Relaxed structures: P63/mmc C(0001) on I-42d CaGeN2(100)

14 cells of C(0001) on 2 of CaGeN2(100), with [10-10] along [011]; the film is strained by +4.8% and +0.2% in the plane and +0.4% along its normal. The learned potential PET-MAD placed the film on the substrate, for up to three pairs of terminations. DFT then relaxed up to 6 Å on each side of the interface, with the rest of the substrate held and the rest of the film rigid, and the same atoms of each slab alone.

The interface (C112Ca28Ge28N56), relaxed in r2SCAN+rVV10:
224
Lattice="5.4352 7.0669 0 -5.4352 7.0669 0 0 0 44.8" pbc="T T F"
N 1.674 2.831 6.583
N -2.165 7.132 6.564
N 3.27 7.132 6.564
N 1.674 9.897 6.583
Ca -2.5 5.045 7.3
Ca 2.936 5.045 7.3
Ca -0.014 0.143 7.367
Ca -0.014 7.21 7.367
Ge -2.644 8.629 7.4
Ge 2.791 8.629 7.4
Ge 0.416 3.284 7.74
Ge 0.416 10.351 7.74
N -1.181 2.614 8.223
N -1.181 9.681 8.223
N 0.994 4.641 8.783
N 0.994 11.708 8.783
N -3.591 8.305 9.018
N 1.845 8.305 9.018
N -1.36 6.224 9.268
N 4.075 6.224 9.268
Ca -2.732 10.514 10.13
Ca 2.703 10.514 10.13
Ge -0.032 5.347 10.21
Ge -2.743 7.098 10.188
Ge 2.692 7.098 10.188
Ge -0.032 12.414 10.21
Ca -0.038 1.644 10.306
Ca -0.038 8.711 10.306
N -4.12 6.244 11.123
N 1.315 6.245 11.123
N -0.933 4.351 11.51
N -0.933 11.418 11.51
N -1.814 7.874 11.617
N 3.622 7.875 11.617
N 1.359 2.65 11.99
N 1.359 9.717 11.99
Ca 0 0 12.919
Ge 0 3.533 12.919
Ca -2.718 5.3 12.919
Ca 2.718 5.3 12.919
Ca 0 7.067 12.919
Ge -2.718 8.834 12.919
Ge 2.718 8.834 12.919
Ge 0 10.6 12.919
N -1.359 2.65 13.848
N -1.359 9.717 13.848
N 0.928 4.417 14.278
N -3.646 7.95 14.278
N 1.789 7.95 14.278
N 0.928 11.484 14.278
N -1.359 6.183 14.708
N 4.076 6.184 14.708
Ca 0 1.767 15.637
Ca -2.718 3.533 15.637
Ca 2.718 3.533 15.637
Ge 0 5.3 15.637
Ge -2.718 7.067 15.637
Ge 2.718 7.067 15.637
Ca 0 8.834 15.637
Ge 0 12.367 15.637
N -4.076 6.183 16.565
N 1.359 6.184 16.565
N -0.929 4.417 16.995
N -1.789 7.95 16.995
N 3.646 7.95 16.995
N -0.929 11.484 16.995
N 1.359 2.65 17.426
N 1.359 9.717 17.426
Ca 0 0 18.354
Ge 0 3.533 18.354
Ca -2.718 5.3 18.354
Ca 2.718 5.3 18.354
Ca 0 7.067 18.354
Ge -2.718 8.834 18.354
Ge 2.718 8.834 18.354
Ge 0 10.6 18.354
N -1.359 2.65 19.283
N -1.359 9.717 19.283
N -3.678 7.891 19.616
N 0.905 4.374 19.733
N 1.787 7.942 19.684
N 0.923 11.507 19.75
N 4.092 6.227 20.127
N -1.328 6.309 20.206
Ca 0.011 1.676 21.022
Ge -0.03 5.278 21.066
Ge 2.714 7.051 21.053
Ge -2.768 7.178 21.052
Ca 2.629 10.346 21.067
Ca -2.662 10.607 21.128
Ge 0.006 12.457 21.086
Ca 0.007 8.384 21.195
N 1.343 6.149 21.911
N -4.184 6.405 22.02
N -2.024 8.476 22.151
N 3.499 8.172 22.32
N -1.092 4.399 22.358
N -1.032 11.777 22.551
N 1.368 10.057 23.131
N 1.274 2.84 23.198
Ge -0.419 3.284 23.607
Ge -0.328 10.462 23.554
Ca -2.924 5.234 23.721
Ge -2.756 8.744 23.832
Ca 2.26 5.368 23.858
Ge 2.496 8.659 23.89
Ca 0.027 0.347 24.07
N -1.414 9.724 24.745
N -1.432 2.396 24.756
N -3.115 7.25 24.774
N 1.696 7.37 24.831
Ca -0.5 7.679 25.439
C 0 2.121 27.944
C -0.514 3.469 27.943
C -1.94 3.634 27.948
C 1.815 4.48 27.947
C 0.388 4.641 27.947
C 4.143 5.493 27.945
C 5.048 6.667 27.944
C 4.531 8.016 27.945
C 1.425 1.955 27.96
C 2.327 3.13 27.961
C -2.458 4.981 27.952
C -3.885 5.149 27.953
C 2.716 5.657 27.952
C -0.125 5.995 27.972
C -1.556 6.159 27.976
C -4.396 6.501 27.956
C 2.208 7.006 27.963
C 0.781 7.17 27.994
C -2.072 7.51 27.997
C -3.498 7.674 27.97
C 3.106 8.179 27.957
C 0.263 8.522 28.005
C -1.17 8.688 28.011
C 2.594 9.528 27.954
C 1.169 9.696 27.97
C -1.683 10.038 27.981
C 0.646 11.043 27.959
C -0.782 11.21 27.961
C 0.483 0.779 31.344
C -0.032 2.127 31.343
C -1.459 2.293 31.344
C 2.297 3.138 31.345
C 0.87 3.303 31.344
C -1.972 3.642 31.344
C 3.2 4.312 31.345
C 0.357 4.652 31.343
C -1.07 4.817 31.345
C -3.914 5.157 31.345
C 2.687 5.662 31.344
C 1.26 5.827 31.345
C -1.585 6.166 31.346
C -3.012 6.332 31.346
C 5.016 6.671 31.344
C 3.589 6.837 31.344
C 0.744 7.175 31.346
C -0.683 7.341 31.348
C -3.525 7.682 31.346
C 3.073 8.185 31.345
C 1.646 8.35 31.346
C -1.195 8.691 31.348
C -2.622 8.856 31.347
C 1.134 9.7 31.347
C -0.293 9.866 31.347
C 2.036 10.874 31.345
C -0.809 11.214 31.346
C 0.094 12.388 31.344
C 0.467 0.816 34.714
C 1.37 1.992 34.713
C -1.474 2.33 34.714
C 0.855 3.34 34.714
C -0.571 3.506 34.713
C 3.184 4.349 34.714
C 1.758 4.516 34.713
C -1.086 4.854 34.714
C -2.512 5.02 34.713
C 4.088 5.525 34.713
C 1.243 5.864 34.714
C -0.183 6.03 34.713
C -3.027 6.368 34.714
C -4.453 6.535 34.713
C 3.573 6.873 34.714
C 2.147 7.039 34.713
C -0.698 7.378 34.714
C -2.124 7.544 34.713
C 4.476 8.049 34.713
C 1.631 8.387 34.714
C 0.205 8.554 34.713
C -2.639 8.892 34.714
C 2.535 9.563 34.713
C -0.31 9.902 34.714
C -1.736 10.068 34.713
C 2.02 10.911 34.714
C 0.594 11.078 34.713
C 0.078 12.426 34.714
C 0.498 0.881 38.288
C -0.017 2.229 38.288
C -1.443 2.396 38.288
C 2.313 3.239 38.288
C 0.886 3.405 38.288
C -1.958 3.744 38.288
C 3.216 4.415 38.288
C 0.371 4.753 38.288
C -1.055 4.92 38.288
C -3.899 5.258 38.288
C 2.701 5.763 38.288
C 1.275 5.929 38.288
C -1.57 6.268 38.288
C -2.996 6.434 38.288
C 5.03 6.773 38.288
C 3.604 6.939 38.288
C 0.76 7.277 38.288
C -0.667 7.444 38.288
C -3.511 7.782 38.288
C 3.089 8.287 38.288
C 1.663 8.453 38.288
C -1.182 8.792 38.288
C -2.608 8.958 38.288
C 1.148 9.801 38.288
C -0.278 9.967 38.288
C 2.051 10.977 38.288
C -0.793 11.316 38.288
C 0.11 12.491 38.288
